Relaxed structures from a DFT study of one Ta atom on free-standing monolayer 1T-PtSe2 with two Se vacancies, one in each face and as close as they can be

They can include metastable forms and reference structures, such as a clean host or a free molecule. Learned potentials proposed many of the starting structures, and made any amorphous part.

A slab (Pt16Se30Ta, net moment 3 μB), relaxed in r2SCAN+rVV10:
47
Lattice="14.737 0 0 -7.3685 12.7626 0 0 0 17" pbc="T T F"
Se 1.084 2.767 6.964
Se 11.92 2.578 7.146
Se 4.911 2.839 7.086
Se 2.809 5.88 7.234
Se 8.306 8.92 7.169
Se 0.896 9.043 7.242
Se -4.785 12.309 7.24
Se 8.346 2.664 7.297
Se -0.907 5.804 7.28
Se 6.53 5.935 7.286
Se -2.794 9.066 7.259
Se 4.64 9.112 7.315
Se 2.777 12.214 7.3
Se -0.955 12.256 7.262
Se 10.249 5.835 7.351
Pt 13.24 0.514 7.739
Pt 2.828 1.703 8.421
Pt 0.989 4.781 8.549
Pt -2.871 11.224 8.536
Pt 6.474 1.623 8.592
Pt 10.137 1.583 8.635
Pt -2.687 4.685 8.637
Pt 4.69 4.847 8.557
Pt 8.351 4.818 8.605
Pt -4.61 8.021 8.61
Pt -0.943 7.974 8.573
Pt 2.763 7.987 8.574
Pt 6.488 8.048 8.629
Pt 0.882 11.163 8.588
Pt 8.033 11.535 8.637
Pt 4.567 11.145 8.73
Ta 0.345 1.475 8.932
Se 4.524 0.609 9.821
Se -4.782 10.241 9.808
Se 2.848 3.749 9.866
Se 10.176 3.696 9.948
Se 6.493 3.765 9.899
Se -2.74 6.877 9.925
Se 0.919 6.885 9.875
Se 4.615 6.97 9.935
Se 8.314 6.952 9.94
Se -1.004 10.122 9.87
Se 2.667 10.061 9.94
Se 8.277 0.51 9.954
Se 11.98 0.516 9.991
Se -0.691 3.563 10.036
Se 6.455 10.203 9.973

A slab (Pt16Se30Ta, net moment 3 μB), relaxed in r2SCAN+rVV10:
47
Lattice="14.737 0 0 -7.3685 12.7626 0 0 0 17" pbc="T T F"
Se 11.778 2.842 6.906
Se 4.773 2.736 7.228
Se -0.897 5.878 7.237
Se 8.295 8.987 7.25
Se 0.884 2.548 7.278
Se 8.299 2.684 7.294
Se 2.76 5.814 7.284
Se 6.468 5.884 7.291
Se 10.137 5.883 7.272
Se -2.74 9.072 7.27
Se 0.948 9.08 7.254
Se 4.672 9.142 7.323
Se -4.655 12.263 7.349
Se -0.891 12.266 7.291
Se 2.865 12.272 7.292
Pt 6.502 12.496 7.359
Ta 13.43 1.884 8.402
Pt 2.762 1.593 8.596
Pt 6.468 1.612 8.64
Pt 10.232 1.646 8.589
Pt -2.739 4.807 8.559
Pt 0.908 4.771 8.592
Pt 4.617 4.791 8.618
Pt 8.301 4.818 8.616
Pt -4.589 8.014 8.601
Pt -0.888 8.007 8.585
Pt 2.8 7.988 8.562
Pt 6.479 8.029 8.641
Pt -2.746 11.192 8.604
Pt 0.981 11.205 8.587
Pt -6.413 11.233 8.701
Pt 4.667 11.226 8.688
Se 4.594 0.56 9.923
Se 8.367 0.569 9.92
Se 2.748 3.692 9.916
Se 6.463 3.756 9.949
Se 10.163 3.762 9.917
Se -2.725 6.91 9.895
Se 0.96 6.918 9.882
Se 4.613 6.94 9.934
Se 8.313 6.945 9.941
Se -4.572 10.127 9.927
Se -0.869 10.133 9.917
Se 2.783 10.093 9.925
Se 6.51 10.176 9.993
Se 12.037 0.559 10.094
Se -0.934 3.806 10.066

A slab (Pt16Se30Ta, net moment 3 μB), relaxed in r2SCAN+rVV10:
47
Lattice="14.737 0 0 -7.3685 12.7626 0 0 0 17" pbc="T T F"
Se -4.495 12.231 6.89
Pt 6.371 12.429 6.979
Se 4.564 2.658 7.09
Se 8.26 2.684 7.104
Se 6.418 5.78 7.123
Se -2.742 8.993 7.101
Se -0.859 12.222 7.092
Se 0.772 2.548 7.159
Se -0.928 5.796 7.203
Se 2.733 5.843 7.179
Se 10.164 5.827 7.214
Se 0.95 9.036 7.167
Se 2.818 12.237 7.204
Se 12.091 2.513 7.313
Se 8.204 9.17 7.298
Se 4.71 9.229 7.366
Pt 2.661 1.469 8.329
Pt -6.296 11.476 8.346
Pt 6.398 1.593 8.414
Pt -2.733 11.161 8.35
Pt 10.082 1.625 8.504
Pt 0.903 4.725 8.502
Pt 4.568 4.741 8.472
Pt 8.263 4.799 8.48
Pt -4.614 8.008 8.469
Pt -0.912 7.955 8.478
Pt 2.791 7.995 8.505
Pt 6.449 7.988 8.548
Pt 0.947 11.168 8.486
Pt 11.993 4.731 8.555
Pt 4.639 11.353 8.672
Ta 13.991 1.218 8.798
Se 4.515 0.505 9.677
Se -4.597 10.216 9.686
Se 8.215 0.556 9.78
Se 2.723 3.566 9.758
Se 6.416 3.698 9.775
Se 10.083 3.733 9.83
Se -2.774 6.927 9.798
Se 0.943 6.891 9.797
Se 4.612 6.882 9.818
Se 8.293 6.934 9.824
Se -0.931 10.103 9.767
Se 2.78 10.122 9.864
Se 11.741 0.673 10.047
Se -0.867 3.661 9.958
Se 6.771 11.617 10.11

A slab (Pt16Se30Ta, net moment 3 μB), relaxed in r2SCAN+rVV10:
47
Lattice="14.737 0 0 -7.3685 12.7626 0 0 0 17" pbc="T T F"
Pt -0.954 1.975 6.8
Se 1.333 2.718 6.886
Se 11.512 2.725 7.022
Se -0.929 5.748 7.289
Se -4.633 12.16 7.335
Se 4.641 2.674 7.407
Se 2.808 5.87 7.358
Se 10.115 5.868 7.437
Se -2.773 8.993 7.395
Se 0.934 9.013 7.375
Se -0.932 12.228 7.398
Se 2.802 12.209 7.428
Se 8.233 2.653 7.45
Se 6.45 5.952 7.476
Se 4.656 9.193 7.521
Se 8.302 9.183 7.542
Pt 0.949 4.654 8.532
Pt 2.749 1.503 8.553
Pt 11.971 4.656 8.611
Pt 10.067 1.588 8.714
Pt 4.6 4.786 8.739
Pt -0.912 7.891 8.655
Pt 2.773 7.971 8.724
Pt -2.782 11.124 8.695
Pt 0.923 11.132 8.716
Ta 13.978 0.778 8.805
Pt 6.4 1.577 8.771
Pt 8.268 4.813 8.76
Pt -4.594 7.983 8.782
Pt 6.477 8.104 8.841
Pt 4.656 11.284 8.833
Pt -6.488 11.542 8.798
Se -0.799 3.332 9.835
Se 2.712 3.606 9.935
Se 0.909 6.756 9.943
Se 4.478 0.486 10.017
Se 10.137 3.708 10.024
Se -2.701 6.77 9.995
Se -0.925 10.018 10.015
Se 8.27 0.489 10.073
Se 6.425 3.727 10.091
Se 4.608 6.934 10.076
Se 8.298 6.938 10.114
Se 2.649 10.029 10.119
Se 6.519 10.328 10.128
Se 11.896 0.576 10.2
Se -4.48 10.062 10.155

A slab (Pt16Se30Ta, net moment 3 μB), relaxed in r2SCAN+rVV10:
47
Lattice="14.737 0 0 -7.3685 12.7626 0 0 0 17" pbc="T T F"
Se 11.821 2.717 7.118
Se 4.791 2.768 7.083
Se 8.261 8.883 7.118
Se 0.862 2.6 7.19
Se 8.3 2.648 7.24
Se -0.934 5.842 7.182
Se 2.764 5.853 7.209
Se 6.441 5.868 7.241
Se 10.132 5.852 7.229
Se -2.778 9.036 7.182
Se 0.93 9.048 7.169
Se 4.647 9.101 7.245
Se -4.688 12.213 7.19
Se -0.92 12.233 7.209
Se 2.835 12.239 7.244
Pt 2.79 1.613 8.452
Pt 6.456 1.598 8.54
Pt 0.903 4.769 8.503
Pt 4.609 4.795 8.54
Pt 8.289 4.788 8.542
Pt 11.968 4.783 8.535
Pt -0.922 7.978 8.496
Pt 2.773 7.996 8.519
Pt 10.124 7.976 8.535
Pt -2.789 11.163 8.503
Pt 0.941 11.17 8.519
Pt 10.13 1.594 8.575
Pt 13.76 1.582 8.574
Pt 6.443 7.979 8.576
Pt 8.249 11.129 8.575
Pt 4.636 11.187 8.622
Ta 0.938 0.544 9.648
Se 4.565 0.529 9.836
Se -0.926 3.742 9.85
Se 2.739 3.692 9.836
Se 0.91 6.91 9.825
Se -0.93 10.099 9.825
Se 8.286 0.506 9.893
Se 11.992 0.53 9.917
Se 6.443 3.722 9.864
Se 10.131 3.729 9.877
Se -2.735 6.931 9.871
Se 4.579 6.926 9.894
Se 8.293 6.913 9.878
Se -4.593 10.093 9.85
Se 2.736 10.091 9.858
Se 6.453 10.124 9.917

A slab (Pt16Se30Ta, net moment 3 μB), relaxed in r2SCAN+rVV10:
47
Lattice="14.737 0 0 -7.3685 12.7626 0 0 0 17" pbc="T T F"
Pt -0.947 2.021 6.815
Se 1.343 2.788 6.973
Se 11.549 2.774 7.039
Se -0.928 5.809 7.334
Se 4.748 2.694 7.393
Se 2.817 5.878 7.389
Se -2.813 9.037 7.411
Se 0.926 9.035 7.381
Se 8.264 8.966 7.431
Se -4.823 12.229 7.445
Se 2.868 12.192 7.434
Se 8.275 2.587 7.518
Se 10.143 5.837 7.472
Se 6.479 5.852 7.466
Se 4.664 9.084 7.486
Se -0.966 12.234 7.45
Pt 0.959 4.744 8.594
Pt 2.631 1.578 8.705
Pt 10.172 1.561 8.737
Pt 11.996 4.697 8.669
Pt -0.933 7.955 8.682
Pt 2.778 7.983 8.735
Pt -2.875 11.173 8.716
Pt 0.935 11.154 8.716
Ta -0.216 1.087 8.836
Pt 6.42 1.565 8.829
Pt 4.614 4.769 8.76
Pt 8.302 4.758 8.788
Pt 6.465 7.986 8.825
Pt 10.114 7.974 8.779
Pt 4.699 11.163 8.83
Pt 8.033 11.386 8.844
Se 12.245 0.577 10.003
Se -0.775 3.505 9.955
Se 2.725 3.694 10.013
Se -2.716 6.837 10.037
Se 0.896 6.839 9.986
Se -0.961 10.092 10.012
Se 4.435 0.524 10.067
Se 8.354 0.481 10.105
Se 6.441 3.713 10.122
Se 10.188 3.675 10.063
Se 4.589 6.905 10.103
Se 8.303 6.885 10.122
Se -4.685 10.14 10.066
Se 2.747 10.102 10.053
Se 6.447 10.124 10.185

A slab (Pt16Se30Ta, net moment 3 μB), relaxed in r2SCAN+rVV10:
47
Lattice="14.737 0 0 -7.3685 12.7626 0 0 0 17" pbc="T T F"
Se 1.411 2.73 6.863
Se 11.527 2.71 6.95
Se -0.933 5.862 7.083
Pt -0.887 2.182 7.206
Se 2.855 5.886 7.191
Se 10.046 5.906 7.238
Se 4.728 2.689 7.302
Se 6.461 5.908 7.317
Se -2.787 9.054 7.281
Se 0.918 9.054 7.269
Se 4.601 9.136 7.347
Se -4.633 12.199 7.342
Se 2.732 12.216 7.348
Se -0.934 12.255 7.331
Se 8.27 2.643 7.372
Se 8.295 9.13 7.359
Ta 13.742 0.064 8.374
Pt 0.97 4.753 8.364
Pt 11.932 4.76 8.407
Pt 2.848 1.574 8.507
Pt -0.929 7.943 8.535
Pt 4.619 4.798 8.611
Pt 8.274 4.817 8.636
Pt -4.615 7.998 8.624
Pt 2.757 7.966 8.583
Pt -2.773 11.145 8.645
Pt 6.446 1.589 8.708
Pt 10.107 1.589 8.662
Pt 6.453 8.066 8.658
Pt 0.893 11.138 8.657
Pt 4.538 11.185 8.702
Pt -6.454 11.351 8.739
Se -0.891 3.51 9.452
Se 2.713 3.703 9.83
Se -2.738 6.823 9.835
Se 0.893 6.802 9.807
Se 10.173 3.761 9.894
Se 4.598 6.934 9.931
Se -0.938 10.032 9.934
Se 4.534 0.512 9.976
Se 8.3 0.493 10.029
Se 6.442 3.752 10.003
Se 8.282 6.947 9.956
Se 6.45 10.202 10.009
Se 11.978 0.511 10.137
Se -4.467 10.018 10.087
Se 2.573 9.958 10.081
